Relaxed surfaces of Fe6GaAl (Cmmm)

Miller indices refer to the conventional cell with roughly a = 7.3 Å, b = 10.3 Å, c = 10.3 Å. A slab's termination, or an adsorbate's site, needn't be the most stable one. Unless it was free, the lattice is the bulk crystal's, which may come from another functional.

A (130) slab with H added as an adsorbate (12 Al, 72 Fe, 12 Ga and 1 H atoms, net moment 173.6 μB), relaxed in RPBE with the first 60 atoms held:
97
Lattice="10.4335 0 0 0 12.2371 0 0 0 23.1854" pbc="T T F"
Ga 0 3.298 5.787
Al 5.217 3.34 5.841
Fe 2.599 3.341 5.956
Fe 7.835 3.341 5.956
Fe 1.287 1.12 6.328
Fe 3.936 1.136 6.319
Fe 6.497 1.136 6.319
Fe 9.147 1.12 6.328
Ga 2.613 11.09 6.362
Ga 7.821 11.09 6.362
Fe 0 11.197 6.663
Fe 5.217 11.2 6.678
Fe 1.339 8.902 7.078
Fe 3.883 8.899 7.083
Fe 6.551 8.899 7.083
Fe 9.094 8.902 7.078
Ga 0 6.671 7.152
Al 5.217 6.657 7.206
Fe 2.606 6.696 7.437
Fe 7.828 6.696 7.437
Fe 1.283 4.473 7.751
Fe 3.921 4.475 7.75
Fe 6.512 4.475 7.75
Fe 9.151 4.473 7.751
Fe 0 2.25 8.223
Al 2.613 2.241 8.229
Fe 5.217 2.25 8.221
Al 7.82 2.241 8.229
Fe 1.306 0.003 8.568
Fe 9.128 0.003 8.568
Fe 3.914 12.235 8.573
Fe 6.52 12.235 8.573
Ga 0 10.01 8.966
Fe 2.611 10.01 8.968
Al 5.217 10.009 8.97
Fe 7.823 10.01 8.968
Fe 1.306 7.787 9.361
Fe 3.914 7.788 9.354
Fe 6.52 7.788 9.354
Fe 9.128 7.787 9.361
Fe 0 5.562 9.75
Ga 2.613 5.562 9.75
Fe 5.217 5.562 9.75
Ga 7.821 5.562 9.75
Fe 1.306 3.337 10.139
Fe 3.914 3.336 10.146
Fe 6.52 3.336 10.146
Fe 9.128 3.337 10.139
Ga 0 1.113 10.534
Fe 2.611 1.114 10.532
Al 5.217 1.115 10.53
Fe 7.823 1.114 10.532
Fe 1.306 11.121 10.932
Fe 3.914 11.126 10.927
Fe 6.52 11.126 10.927
Fe 9.128 11.121 10.932
Fe 0 8.9 11.323
Al 2.616 8.9 11.323
Fe 5.217 8.9 11.323
Al 7.818 8.9 11.323
Fe 1.296 6.692 11.721
Fe 3.93 6.694 11.716
Fe 6.503 6.694 11.716
Fe 9.138 6.692 11.721
Ga 0 4.448 12.075
Al 5.217 4.444 12.094
Fe 2.604 4.46 12.116
Fe 7.829 4.46 12.116
Fe 1.32 2.232 12.506
Fe 3.89 2.237 12.494
Fe 6.544 2.237 12.494
Fe 9.114 2.232 12.506
Fe 0 12.21 12.89
Fe 5.217 12.218 12.882
Ga 2.61 12.164 12.969
Ga 7.823 12.164 12.969
Fe 1.254 10 13.232
Fe 3.964 9.993 13.234
Fe 6.469 9.993 13.234
Fe 9.179 10 13.232
Fe 2.602 7.73 13.609
Fe 7.831 7.73 13.609
Ga 0 7.846 13.929
Al 5.217 7.813 13.874
Fe 1.289 5.585 14.015
Fe 3.877 5.593 13.968
Fe 6.557 5.593 13.968
Fe 9.145 5.585 14.015
Fe 0 3.395 14.413
Fe 5.217 3.356 14.417
Al 2.611 3.442 14.621
Al 7.823 3.442 14.621
Fe 1.237 1.23 14.705
Fe 3.97 1.237 14.703
Fe 6.464 1.237 14.703
Fe 9.196 1.23 14.705
H 0 5.022 15.134

A (130) slab with H added as an adsorbate (12 Al, 72 Fe, 12 Ga and 1 H atoms, net moment 173.8 μB), relaxed in RPBE with the first 60 atoms held:
97
Lattice="10.4335 0 0 0 12.2371 0 0 0 23.1854" pbc="T T F"
Fe 1.261 1.235 5.975
Fe 3.958 1.236 5.977
Fe 6.476 1.236 5.977
Fe 9.173 1.235 5.975
Al 2.61 3.455 6.036
Al 7.824 3.455 6.036
Fe 0 3.367 6.259
Fe 5.217 3.358 6.262
Fe 1.323 5.597 6.696
Fe 3.891 5.592 6.702
Fe 6.542 5.592 6.702
Fe 9.11 5.597 6.696
Ga 0 7.831 6.735
Al 5.217 7.813 6.82
Fe 2.608 7.737 7.071
Fe 7.826 7.737 7.071
Fe 1.255 9.99 7.454
Fe 3.961 9.991 7.453
Fe 6.472 9.991 7.453
Fe 9.179 9.99 7.454
Ga 2.609 12.157 7.711
Ga 7.825 12.157 7.711
Fe 0 12.208 7.792
Fe 5.217 12.216 7.801
Fe 1.325 2.23 8.178
Fe 3.893 2.232 8.184
Fe 6.541 2.232 8.184
Fe 9.109 2.23 8.178
Ga 0 4.449 8.573
Fe 2.611 4.448 8.571
Al 5.217 4.447 8.569
Fe 7.823 4.448 8.571
Fe 1.306 6.678 8.971
Fe 3.914 6.673 8.966
Fe 6.52 6.673 8.966
Fe 9.128 6.678 8.971
Fe 0 8.9 9.362
Al 2.616 8.9 9.362
Fe 5.217 8.9 9.362
Al 7.818 8.9 9.362
Fe 1.306 11.121 9.753
Fe 3.914 11.126 9.758
Fe 6.52 11.126 9.758
Fe 9.128 11.121 9.753
Ga 0 1.113 10.151
Fe 2.611 1.114 10.153
Al 5.217 1.115 10.155
Fe 7.823 1.114 10.153
Fe 1.306 3.337 10.546
Fe 3.914 3.336 10.539
Fe 6.52 3.336 10.539
Fe 9.128 3.337 10.546
Fe 0 5.562 10.935
Ga 2.613 5.562 10.935
Fe 5.217 5.562 10.935
Ga 7.821 5.562 10.935
Fe 1.306 7.787 11.325
Fe 3.914 7.788 11.332
Fe 6.52 7.788 11.332
Fe 9.128 7.787 11.325
Ga 0 10.016 11.682
Fe 2.605 10.021 11.732
Al 5.217 10.016 11.695
Fe 7.828 10.021 11.732
Fe 1.306 12.231 12.124
Fe 3.9 12.231 12.114
Fe 6.533 12.231 12.114
Fe 9.127 12.231 12.124
Fe 0 2.246 12.462
Al 2.612 2.239 12.458
Fe 5.217 2.244 12.468
Al 7.821 2.239 12.458
Fe 1.284 4.469 12.932
Fe 3.921 4.475 12.933
Fe 6.512 4.475 12.933
Fe 9.149 4.469 12.932
Fe 2.6 6.701 13.247
Fe 7.834 6.701 13.247
Ga 0 6.661 13.504
Al 5.217 6.66 13.479
Fe 1.294 8.92 13.634
Fe 3.87 8.9 13.589
Fe 6.563 8.9 13.589
Fe 9.139 8.92 13.634
Fe 0 11.136 14.031
Fe 5.217 11.211 14.003
Ga 2.623 11.099 14.305
Ga 7.81 11.099 14.305
Fe 1.277 1.107 14.352
Fe 3.939 1.141 14.373
Fe 6.495 1.141 14.373
Fe 9.157 1.107 14.352
Fe 2.597 3.347 14.727
Fe 7.837 3.347 14.727
H 0 9.488 14.743
Al 5.217 3.347 14.843
Ga 0 3.29 14.895

A (130) slab (12 Al, 72 Fe and 12 Ga atoms, net moment 174.2 μB), relaxed in RPBE with the first 60 atoms held:
96
Lattice="10.4335 0 0 0 12.2371 0 0 0 23.1854" pbc="T T F"
Ga 0 3.298 5.787
Al 5.217 3.34 5.841
Fe 2.599 3.341 5.956
Fe 7.835 3.341 5.956
Fe 1.287 1.12 6.328
Fe 3.936 1.136 6.319
Fe 6.497 1.136 6.319
Fe 9.147 1.12 6.328
Ga 2.613 11.09 6.362
Ga 7.821 11.09 6.362
Fe 0 11.197 6.663
Fe 5.217 11.2 6.678
Fe 1.339 8.902 7.078
Fe 3.883 8.899 7.083
Fe 6.551 8.899 7.083
Fe 9.094 8.902 7.078
Ga 0 6.671 7.152
Al 5.217 6.657 7.206
Fe 2.606 6.696 7.437
Fe 7.828 6.696 7.437
Fe 1.283 4.473 7.751
Fe 3.921 4.475 7.75
Fe 6.512 4.475 7.75
Fe 9.151 4.473 7.751
Fe 0 2.25 8.223
Al 2.613 2.241 8.229
Fe 5.217 2.25 8.221
Al 7.82 2.241 8.229
Fe 1.306 0.003 8.568
Fe 9.128 0.003 8.568
Fe 3.914 12.235 8.573
Fe 6.52 12.235 8.573
Ga 0 10.01 8.966
Fe 2.611 10.01 8.968
Al 5.217 10.009 8.97
Fe 7.823 10.01 8.968
Fe 1.306 7.787 9.361
Fe 3.914 7.788 9.354
Fe 6.52 7.788 9.354
Fe 9.128 7.787 9.361
Fe 0 5.562 9.75
Ga 2.613 5.562 9.75
Fe 5.217 5.562 9.75
Ga 7.821 5.562 9.75
Fe 1.306 3.337 10.139
Fe 3.914 3.336 10.146
Fe 6.52 3.336 10.146
Fe 9.128 3.337 10.139
Ga 0 1.113 10.534
Fe 2.611 1.114 10.532
Al 5.217 1.115 10.53
Fe 7.823 1.114 10.532
Fe 1.306 11.121 10.932
Fe 3.914 11.126 10.927
Fe 6.52 11.126 10.927
Fe 9.128 11.121 10.932
Fe 0 8.9 11.323
Al 2.616 8.9 11.323
Fe 5.217 8.9 11.323
Al 7.818 8.9 11.323
Fe 1.293 6.697 11.714
Fe 3.928 6.693 11.719
Fe 6.506 6.693 11.719
Fe 9.141 6.697 11.714
Ga 0 4.448 12.085
Al 5.217 4.444 12.088
Fe 2.61 4.454 12.113
Fe 7.823 4.454 12.113
Fe 1.326 2.234 12.505
Fe 3.891 2.234 12.502
Fe 6.542 2.234 12.502
Fe 9.107 2.234 12.505
Fe 0 12.211 12.891
Fe 5.217 12.215 12.883
Ga 2.609 12.16 12.977
Ga 7.825 12.16 12.977
Fe 1.255 9.99 13.232
Fe 3.96 9.99 13.234
Fe 6.473 9.99 13.234
Fe 9.179 9.99 13.232
Fe 2.608 7.736 13.616
Fe 7.826 7.736 13.616
Al 5.217 7.817 13.876
Fe 1.319 5.597 13.979
Fe 3.898 5.592 13.97
Fe 6.536 5.592 13.97
Fe 9.114 5.597 13.979
Ga 0 7.834 13.957
Fe 0 3.378 14.417
Fe 5.217 3.37 14.41
Al 2.611 3.462 14.648
Al 7.823 3.462 14.648
Fe 1.254 1.244 14.706
Fe 3.97 1.241 14.706
Fe 6.464 1.241 14.706
Fe 9.18 1.244 14.706

A (130) slab with OH added as an adsorbate (12 Al, 72 Fe, 12 Ga, 1 H and 1 O atoms, net moment 174.3 μB), relaxed in RPBE with the first 60 atoms held:
98
Lattice="10.4335 0 0 0 12.2371 0 0 0 23.1854" pbc="T T F"
Fe 1.261 1.235 5.975
Fe 3.958 1.236 5.977
Fe 6.476 1.236 5.977
Fe 9.173 1.235 5.975
Al 2.61 3.455 6.036
Al 7.824 3.455 6.036
Fe 0 3.367 6.259
Fe 5.217 3.358 6.262
Fe 1.323 5.597 6.696
Fe 3.891 5.592 6.702
Fe 6.542 5.592 6.702
Fe 9.11 5.597 6.696
Ga 0 7.831 6.735
Al 5.217 7.813 6.82
Fe 2.608 7.737 7.071
Fe 7.826 7.737 7.071
Fe 1.255 9.99 7.454
Fe 3.961 9.991 7.453
Fe 6.472 9.991 7.453
Fe 9.179 9.99 7.454
Ga 2.609 12.157 7.711
Ga 7.825 12.157 7.711
Fe 0 12.208 7.792
Fe 5.217 12.216 7.801
Fe 1.325 2.23 8.178
Fe 3.893 2.232 8.184
Fe 6.541 2.232 8.184
Fe 9.109 2.23 8.178
Ga 0 4.449 8.573
Fe 2.611 4.448 8.571
Al 5.217 4.447 8.569
Fe 7.823 4.448 8.571
Fe 1.306 6.678 8.971
Fe 3.914 6.673 8.966
Fe 6.52 6.673 8.966
Fe 9.128 6.678 8.971
Fe 0 8.9 9.362
Al 2.616 8.9 9.362
Fe 5.217 8.9 9.362
Al 7.818 8.9 9.362
Fe 1.306 11.121 9.753
Fe 3.914 11.126 9.758
Fe 6.52 11.126 9.758
Fe 9.128 11.121 9.753
Ga 0 1.113 10.151
Fe 2.611 1.114 10.153
Al 5.217 1.115 10.155
Fe 7.823 1.114 10.153
Fe 1.306 3.337 10.546
Fe 3.914 3.336 10.539
Fe 6.52 3.336 10.539
Fe 9.128 3.337 10.546
Fe 0 5.562 10.935
Ga 2.613 5.562 10.935
Fe 5.217 5.562 10.935
Ga 7.821 5.562 10.935
Fe 1.306 7.787 11.325
Fe 3.914 7.788 11.332
Fe 6.52 7.788 11.332
Fe 9.128 7.787 11.325
Ga 0 10.021 11.692
Fe 2.61 10.024 11.726
Al 5.217 10.015 11.691
Fe 7.822 10.034 11.729
Fe 1.317 0.001 12.126
Fe 6.521 0.005 12.126
Fe 9.119 0 12.121
Fe 3.895 12.227 12.096
Al 7.812 2.247 12.46
Fe 10.428 2.246 12.463
Al 2.605 2.256 12.48
Fe 5.202 2.272 12.506
Fe 1.292 4.474 12.942
Fe 3.935 4.481 12.886
Fe 9.157 4.478 12.926
Fe 6.506 4.485 12.955
Fe 2.611 6.694 13.246
Fe 7.831 6.699 13.255
Ga 0.004 6.673 13.532
Al 5.218 6.655 13.49
Fe 1.334 8.907 13.596
Fe 3.888 8.893 13.595
Fe 6.549 8.9 13.594
Fe 9.104 8.906 13.597
Fe 0.003 11.193 14.019
Fe 5.228 11.172 14
Fe 3.966 1.066 14.306
Ga 2.61 11.073 14.331
Ga 7.825 11.093 14.325
Fe 1.277 1.114 14.355
Fe 9.149 1.117 14.359
Fe 6.484 1.153 14.385
Fe 7.875 3.347 14.729
Fe 2.619 3.392 14.79
Ga 0.01 3.3 14.881
Al 5.289 3.387 14.916
O 4.044 3.815 16.225
H 4.033 3.255 17.02

A (130) slab with OH added as an adsorbate (12 Al, 72 Fe, 12 Ga, 1 H and 1 O atoms, net moment 174.3 μB), relaxed in RPBE with the first 60 atoms held:
98
Lattice="10.4335 0 0 0 12.2371 0 0 0 23.1854" pbc="T T F"
Ga 0 3.298 5.787
Al 5.217 3.34 5.841
Fe 2.599 3.341 5.956
Fe 7.835 3.341 5.956
Fe 1.287 1.12 6.328
Fe 3.936 1.136 6.319
Fe 6.497 1.136 6.319
Fe 9.147 1.12 6.328
Ga 2.613 11.09 6.362
Ga 7.821 11.09 6.362
Fe 0 11.197 6.663
Fe 5.217 11.2 6.678
Fe 1.339 8.902 7.078
Fe 3.883 8.899 7.083
Fe 6.551 8.899 7.083
Fe 9.094 8.902 7.078
Ga 0 6.671 7.152
Al 5.217 6.657 7.206
Fe 2.606 6.696 7.437
Fe 7.828 6.696 7.437
Fe 1.283 4.473 7.751
Fe 3.921 4.475 7.75
Fe 6.512 4.475 7.75
Fe 9.151 4.473 7.751
Fe 0 2.25 8.223
Al 2.613 2.241 8.229
Fe 5.217 2.25 8.221
Al 7.82 2.241 8.229
Fe 1.306 0.003 8.568
Fe 9.128 0.003 8.568
Fe 3.914 12.235 8.573
Fe 6.52 12.235 8.573
Ga 0 10.01 8.966
Fe 2.611 10.01 8.968
Al 5.217 10.009 8.97
Fe 7.823 10.01 8.968
Fe 1.306 7.787 9.361
Fe 3.914 7.788 9.354
Fe 6.52 7.788 9.354
Fe 9.128 7.787 9.361
Fe 0 5.562 9.75
Ga 2.613 5.562 9.75
Fe 5.217 5.562 9.75
Ga 7.821 5.562 9.75
Fe 1.306 3.337 10.139
Fe 3.914 3.336 10.146
Fe 6.52 3.336 10.146
Fe 9.128 3.337 10.139
Ga 0 1.113 10.534
Fe 2.611 1.114 10.532
Al 5.217 1.115 10.53
Fe 7.823 1.114 10.532
Fe 1.306 11.121 10.932
Fe 3.914 11.126 10.927
Fe 6.52 11.126 10.927
Fe 9.128 11.121 10.932
Fe 0 8.9 11.323
Al 2.616 8.9 11.323
Fe 5.217 8.9 11.323
Al 7.818 8.9 11.323
Fe 1.292 6.701 11.715
Fe 3.928 6.696 11.717
Fe 6.51 6.693 11.718
Fe 9.137 6.698 11.714
Al 5.214 4.449 12.085
Fe 7.825 4.437 12.114
Ga 0.003 4.452 12.077
Fe 2.609 4.464 12.112
Fe 1.335 2.237 12.491
Fe 3.883 2.24 12.486
Fe 6.524 2.219 12.538
Fe 9.127 2.217 12.543
Fe 5.236 12.224 12.896
Fe 10.418 12.218 12.905
Ga 2.61 12.165 12.978
Ga 7.825 12.18 12.953
Fe 1.254 9.998 13.222
Fe 3.962 9.999 13.223
Fe 6.491 9.993 13.225
Fe 9.162 9.993 13.224
Fe 2.609 7.739 13.615
Fe 7.826 7.764 13.621
Al 5.216 7.828 13.873
Fe 1.328 5.603 13.985
Fe 3.891 5.599 13.976
Fe 6.537 5.61 13.959
Fe 9.121 5.615 13.965
Ga 0.003 7.845 13.956
Fe 5.245 3.364 14.396
Fe 10.413 3.373 14.397
Al 2.613 3.458 14.628
Al 7.827 3.482 14.589
Fe 1.206 1.256 14.681
Fe 4.018 1.254 14.677
Fe 6.555 1.198 14.86
Fe 9.1 1.198 14.854
O 7.83 0.558 16.249
H 7.83 11.83 16.37

A (110) slab with AlFe4Ga15 beyond the crystal's formula (8 Al, 46 Fe and 22 Ga atoms, net moment 112 μB), relaxed in r2SCAN:
76
Lattice="6.3078 0 0 0 10.2975 0 0 0 27.5284" pbc="T T F"
Ga 5.724 5.013 6.661
Ga 5.763 10.162 6.685
Ga 5.777 2.452 6.888
Ga 5.776 7.575 6.89
Ga 2.099 5.013 7.597
Ga 2.105 10.162 7.583
Ga 1.97 2.441 7.7
Ga 1.97 7.585 7.7
Fe 4.129 1.165 8.442
Fe 4.129 3.714 8.439
Fe 4.129 6.312 8.439
Fe 4.129 8.861 8.442
Al 6.258 5.013 9.282
Ga 6.265 10.162 9.292
Fe 6.27 2.435 9.419
Fe 6.27 7.592 9.419
Fe 2.087 1.149 10.002
Fe 2.078 3.731 10.001
Fe 2.078 6.295 10.001
Fe 2.087 8.878 10.002
Al 4.173 2.447 10.757
Fe 4.194 5.013 10.76
Al 4.173 7.579 10.757
Fe 4.192 10.162 10.765
Fe 6.305 3.732 11.545
Fe 6.305 6.295 11.545
Fe 6.298 1.149 11.55
Fe 6.298 8.878 11.55
Al 2.109 5.013 12.249
Fe 2.103 2.439 12.26
Fe 2.103 7.588 12.26
Ga 2.103 10.162 12.257
Fe 4.204 1.155 13.02
Fe 4.203 3.725 13.027
Fe 4.203 6.301 13.027
Fe 4.204 8.872 13.02
Ga 0 2.442 13.764
Fe 0 5.013 13.764
Ga 0 7.584 13.764
Fe 0 10.162 13.764
Fe 2.103 1.155 14.509
Fe 2.105 3.725 14.502
Fe 2.105 6.301 14.502
Fe 2.103 8.872 14.509
Fe 4.205 2.439 15.269
Al 4.199 5.013 15.28
Fe 4.205 7.588 15.269
Ga 4.204 10.162 15.272
Fe 0.009 1.149 15.978
Fe 0.003 3.732 15.984
Fe 0.003 6.295 15.984
Fe 0.009 8.878 15.978
Al 2.134 2.447 16.772
Fe 2.114 5.013 16.769
Al 2.134 7.579 16.772
Fe 2.115 10.162 16.764
Fe 4.221 1.149 17.526
Fe 4.23 3.731 17.528
Fe 4.23 6.295 17.528
Fe 4.221 8.878 17.526
Fe 0.037 2.435 18.109
Fe 0.037 7.592 18.109
Al 0.049 5.013 18.247
Ga 0.043 10.162 18.236
Fe 2.179 1.164 19.087
Fe 2.178 3.715 19.089
Fe 2.178 6.312 19.089
Fe 2.179 8.862 19.087
Ga 4.338 2.441 19.828
Ga 4.338 7.585 19.828
Ga 4.208 5.013 19.931
Ga 4.203 10.162 19.946
Ga 0.53 2.452 20.64
Ga 0.53 7.575 20.638
Ga 0.548 10.162 20.843
Ga 0.589 5.013 20.867

A (110) slab with Al3Fe4Ga13 beyond the crystal's formula (8 Al, 34 Fe and 18 Ga atoms, net moment 82.5 μB), relaxed in r2SCAN:
60
Lattice="6.3078 0 0 0 10.2975 0 0 0 24.555" pbc="T T F"
Ga 3.609 2.423 6.667
Ga 3.609 7.531 6.668
Ga 3.579 4.977 6.892
Ga 3.688 10.126 6.914
Ga 6.29 2.39 7.6
Ga 6.29 7.564 7.6
Al 6.112 4.977 7.713
Ga 6.159 10.126 7.709
Fe 2.018 1.102 8.422
Fe 1.974 3.69 8.443
Fe 1.974 6.264 8.443
Fe 2.018 8.853 8.422
Al 4.144 2.407 9.274
Al 4.144 7.547 9.274
Fe 4.139 4.977 9.414
Fe 4.155 10.126 9.445
Fe 6.273 1.128 10.007
Fe 6.254 3.695 10.001
Fe 6.254 6.259 10.001
Fe 6.274 8.826 10.008
Fe 2.08 2.408 10.741
Al 2.054 4.977 10.75
Fe 2.08 7.546 10.741
Ga 2.06 10.126 10.752
Fe 4.199 1.125 11.554
Fe 4.191 3.689 11.551
Fe 4.191 6.265 11.551
Fe 4.199 8.829 11.554
Ga 0 2.412 12.278
Fe 0 4.977 12.278
Ga 0 7.542 12.278
Fe 0 10.126 12.278
Fe 2.109 1.125 13.001
Fe 2.117 3.689 13.004
Fe 2.117 6.265 13.004
Fe 2.109 8.829 13.001
Fe 4.228 2.408 13.814
Al 4.254 4.977 13.805
Fe 4.227 7.546 13.814
Ga 4.248 10.126 13.803
Fe 0.034 1.128 14.548
Fe 0.034 8.826 14.548
Fe 0.054 3.695 14.554
Fe 0.054 6.259 14.554
Fe 2.169 4.977 15.141
Fe 2.153 10.126 15.11
Al 2.164 2.407 15.281
Al 2.164 7.547 15.281
Fe 4.29 1.102 16.133
Fe 4.334 3.69 16.112
Fe 4.334 6.264 16.112
Fe 4.29 8.853 16.133
Al 0.196 4.977 16.842
Ga 0.149 10.126 16.846
Ga 0.018 2.39 16.955
Ga 0.018 7.564 16.955
Ga 2.62 10.126 17.641
Ga 2.729 4.977 17.663
Ga 2.699 2.423 17.888
Ga 2.699 7.531 17.888

A (110) slab with Al2Fe2Ga16 beyond the crystal's formula (8 Al, 38 Fe and 22 Ga atoms, net moment 93 μB), relaxed in r2SCAN:
68
Lattice="6.3078 0 0 0 10.2975 0 0 0 26.0369" pbc="T T F"
Ga 6.271 0 6.513
Ga 0.051 5.149 6.56
Ga 5.929 2.592 6.851
Ga 5.929 7.706 6.851
Ga 2.1 3.838 7.632
Ga 2.1 6.459 7.632
Ga 2.062 1.303 7.664
Ga 2.062 8.995 7.664
Ga 4.268 0 8.419
Al 4.279 5.149 8.408
Fe 4.142 2.582 8.644
Fe 4.142 7.716 8.644
Fe 6.245 1.313 9.262
Fe 6.249 3.838 9.254
Fe 6.249 6.459 9.254
Fe 6.245 8.984 9.262
Fe 2.1 0 10.028
Fe 2.12 5.149 10.006
Al 2.044 2.582 10.081
Al 2.044 7.715 10.081
Fe 4.178 1.279 10.772
Fe 4.19 3.875 10.765
Fe 4.19 6.422 10.765
Fe 4.178 9.019 10.772
Ga 6.307 0 11.492
Fe 6.295 2.573 11.524
Al 0.016 5.149 11.478
Fe 6.295 7.724 11.524
Fe 2.104 1.282 12.285
Fe 2.106 3.868 12.292
Fe 2.106 6.43 12.292
Fe 2.104 9.016 12.285
Fe 4.209 0 13.018
Ga 4.209 2.578 13.018
Fe 4.209 5.149 13.018
Ga 4.209 7.72 13.018
Fe 0.004 3.868 13.745
Fe 0.004 6.43 13.745
Fe 0.006 1.282 13.752
Fe 0.006 9.016 13.752
Ga 2.112 0 14.545
Fe 2.124 2.573 14.513
Fe 2.124 7.724 14.513
Al 2.095 5.149 14.559
Fe 4.24 1.279 15.265
Fe 4.228 3.875 15.272
Fe 4.228 6.422 15.272
Fe 4.24 9.019 15.265
Fe 0.01 0 16.009
Al 0.067 2.582 15.956
Fe 6.299 5.149 16.031
Al 0.067 7.715 15.956
Fe 2.173 1.313 16.775
Fe 2.169 3.838 16.783
Fe 2.169 6.459 16.783
Fe 2.173 8.984 16.775
Fe 4.276 2.582 17.393
Fe 4.276 7.716 17.393
Ga 4.151 0 17.618
Al 4.14 5.149 17.629
Ga 0.049 1.303 18.373
Ga 0.01 3.838 18.405
Ga 0.01 6.459 18.405
Ga 0.049 8.995 18.373
Ga 2.49 2.592 19.186
Ga 2.49 7.706 19.186
Ga 2.148 0 19.524
Ga 2.06 5.149 19.477

A (110) slab with AlFe2Ga9 beyond the crystal's formula (8 Al, 44 Fe and 16 Ga atoms, net moment 108.9 μB), relaxed in r2SCAN:
68
Lattice="6.3078 0 0 0 10.2975 0 0 0 26.0369" pbc="T T F"
Ga 0.161 5.207 6.941
Ga 0.04 7.848 6.92
Ga 6.21 2.623 6.98
Fe 0.004 0.04 7.227
Ga 2.144 1.361 7.533
Ga 2.289 6.517 7.563
Fe 2.075 3.907 7.936
Fe 2.057 9.057 7.881
Fe 4.215 2.544 8.545
Al 4.254 5.103 8.461
Fe 4.279 7.747 8.527
Ga 4.188 10.279 8.488
Fe 6.282 1.307 9.319
Fe 6.292 3.855 9.329
Fe 0.039 6.421 9.278
Fe 6.294 8.99 9.304
Fe 2.094 0.018 10.024
Al 2.126 7.735 10.035
Al 2.092 2.593 10.055
Fe 2.136 5.171 10.057
Fe 4.188 1.285 10.791
Fe 4.204 3.866 10.768
Fe 4.242 6.435 10.751
Fe 4.2 9.025 10.787
Al 0.024 5.141 11.534
Fe 0.022 7.72 11.52
Ga 0.002 10.293 11.526
Fe 6.301 2.572 11.552
Fe 2.099 1.289 12.27
Fe 2.099 3.861 12.29
Fe 2.126 6.448 12.25
Fe 2.114 9.02 12.275
Fe 4.209 0 13.018
Ga 4.195 2.58 13.026
Fe 4.209 5.149 13.018
Ga 4.223 7.718 13.011
Fe 0.012 6.436 13.747
Fe 6.305 1.278 13.762
Fe 6.292 3.849 13.787
Fe 0.012 9.009 13.767
Ga 2.108 0.004 14.511
Fe 2.089 2.578 14.517
Al 2.086 5.157 14.503
Fe 2.118 7.725 14.485
Fe 4.219 1.272 15.25
Fe 4.23 9.013 15.246
Fe 4.176 3.862 15.286
Fe 4.214 6.431 15.269
Al 6.293 2.562 16.002
Fe 6.283 5.126 15.98
Al 0.019 7.705 15.982
Fe 0.017 10.28 16.013
Fe 2.125 1.307 16.733
Fe 2.127 6.442 16.708
Fe 2.137 8.99 16.718
Fe 2.072 3.876 16.759
Ga 4.231 0.019 17.548
Fe 4.139 2.55 17.51
Fe 4.204 7.753 17.492
Al 4.164 5.195 17.576
Fe 0.036 6.39 18.101
Fe 0.054 1.24 18.156
Ga 6.129 3.781 18.474
Ga 6.274 8.937 18.504
Fe 2.107 10.258 18.81
Ga 2.071 2.449 19.117
Ga 1.949 5.091 19.096
Ga 2.208 7.675 19.057

A (110) slab with Al7Fe2Ga3 beyond the crystal's formula (14 Al, 44 Fe and 10 Ga atoms, net moment 108.9 μB), relaxed in r2SCAN:
68
Lattice="6.3078 0 0 0 10.2975 0 0 0 26.0369" pbc="T T F"
Ga 6.197 2.596 6.923
Ga 6.253 7.769 6.979
Fe 0.041 5.162 7.249
Fe 6.272 10.291 7.214
Al 2.101 1.249 7.588
Al 2.129 3.867 7.574
Al 2.15 6.526 7.557
Fe 2.007 9.045 7.902
Fe 4.239 2.583 8.479
Al 4.25 5.153 8.523
Fe 4.209 7.708 8.517
Ga 4.166 10.261 8.473
Fe 6.289 1.278 9.299
Fe 6.288 3.825 9.312
Fe 6.299 6.461 9.313
Fe 6.265 9.003 9.325
Fe 2.099 0.021 10.035
Al 2.105 2.581 10.013
Fe 2.105 5.141 9.974
Al 2.094 7.725 10.044
Fe 4.211 1.291 10.762
Fe 4.205 3.865 10.771
Fe 4.197 6.428 10.779
Fe 4.181 9.018 10.783
Fe 0.017 2.569 11.527
Al 0.01 5.144 11.516
Fe 6.297 7.721 11.547
Ga 0.005 10.293 11.535
Fe 2.122 1.289 12.255
Fe 2.113 3.865 12.261
Fe 2.097 6.438 12.264
Fe 2.096 9.006 12.281
Fe 4.209 0 13.018
Ga 4.221 2.579 13.012
Fe 4.209 5.149 13.018
Ga 4.198 7.718 13.025
Fe 0.015 1.291 13.756
Fe 0.013 3.86 13.772
Fe 6.305 6.433 13.776
Fe 6.297 9.009 13.782
Ga 2.106 0.005 14.502
Fe 2.121 2.576 14.49
Al 2.101 5.153 14.52
Fe 2.094 7.728 14.51
Fe 4.237 1.279 15.254
Fe 4.221 3.87 15.258
Fe 4.213 6.432 15.265
Fe 4.207 9.006 15.274
Al 0.017 2.573 15.993
Al 0.006 7.717 16.024
Fe 0.012 10.276 16.002
Fe 0.006 5.156 16.063
Fe 2.154 1.294 16.712
Fe 2.119 3.836 16.724
Fe 2.13 6.472 16.725
Fe 2.129 9.02 16.738
Fe 4.209 2.59 17.52
Al 4.168 5.144 17.514
Ga 4.252 0.037 17.564
Fe 4.18 7.714 17.558
Fe 0.104 1.252 18.135
Al 0.01 9.048 18.449
Al 6.268 3.771 18.48
Al 6.29 6.43 18.463
Fe 2.147 0.007 18.823
Fe 2.07 5.135 18.788
Ga 2.165 2.528 19.058
Ga 2.221 7.702 19.114
